Relaxed crystal structures

Zr5As3 (P63/mcm), relaxed in r2SCAN:
{"group": "P6_3/mcm", "cell": {"a": 8.039, "c": 5.575}, "sites": [["Zr", "4d", "1/3", "2/3", 0], ["Zr", "6g", 0.2593, 0, 0.25], ["As", "6g", 0.6169, 0, 0.25]]}

Zr6CuAs2 (P-62m), relaxed in r2SCAN:
{"group": "P-62m", "cell": {"a": 7.448, "c": 3.702}, "sites": [["Zr", "3f", 0.5875, 0, 0], ["Zr", "3g", 0.2504, 0, 0.5], ["Cu", "1a", 0, 0, 0], ["As", "2d", "1/3", "2/3", 0.5]]}

Zr6RuAs2 (P-62m), relaxed in r2SCAN:
{"group": "P-62m", "cell": {"a": 7.585, "c": 3.592}, "sites": [["Zr", "3f", 0.5849, 0, 0], ["Zr", "3g", 0.2547, 0, 0.5], ["Ru", "1a", 0, 0, 0], ["As", "2d", "1/3", "2/3", 0.5]]}

Zr3As (I-4), relaxed in r2SCAN:
{"group": "I-4", "cell": {"a": 11.076, "c": 5.44}, "sites": [["Zr", "8g", 0.0821, 0.1076, 0.2299], ["Zr", "8g", 0.3621, 0.0287, 0.9752], ["Zr", "8g", 0.1798, 0.2163, 0.7488], ["As", "8g", 0.2932, 0.0411, 0.4706]]}

Zr6BeAs2 (P-62m), relaxed in r2SCAN:
{"group": "P-62m", "cell": {"a": 7.371, "c": 3.721}, "sites": [["Zr", "3f", 0.5901, 0, 0], ["Zr", "3g", 0.243, 0, 0.5], ["Be", "1a", 0, 0, 0], ["As", "2d", "1/3", "2/3", 0.5]]}

Zr5CuAs3 (P63/mcm), relaxed in r2SCAN:
{"group": "P6_3/mcm", "cell": {"a": 8.218, "c": 5.619}, "sites": [["Zr", "4d", "1/3", "2/3", 0], ["Zr", "6g", 0.2715, 0, 0.25], ["As", "6g", 0.618, 0, 0.25], ["Cu", "2b", 0, 0, 0]]}
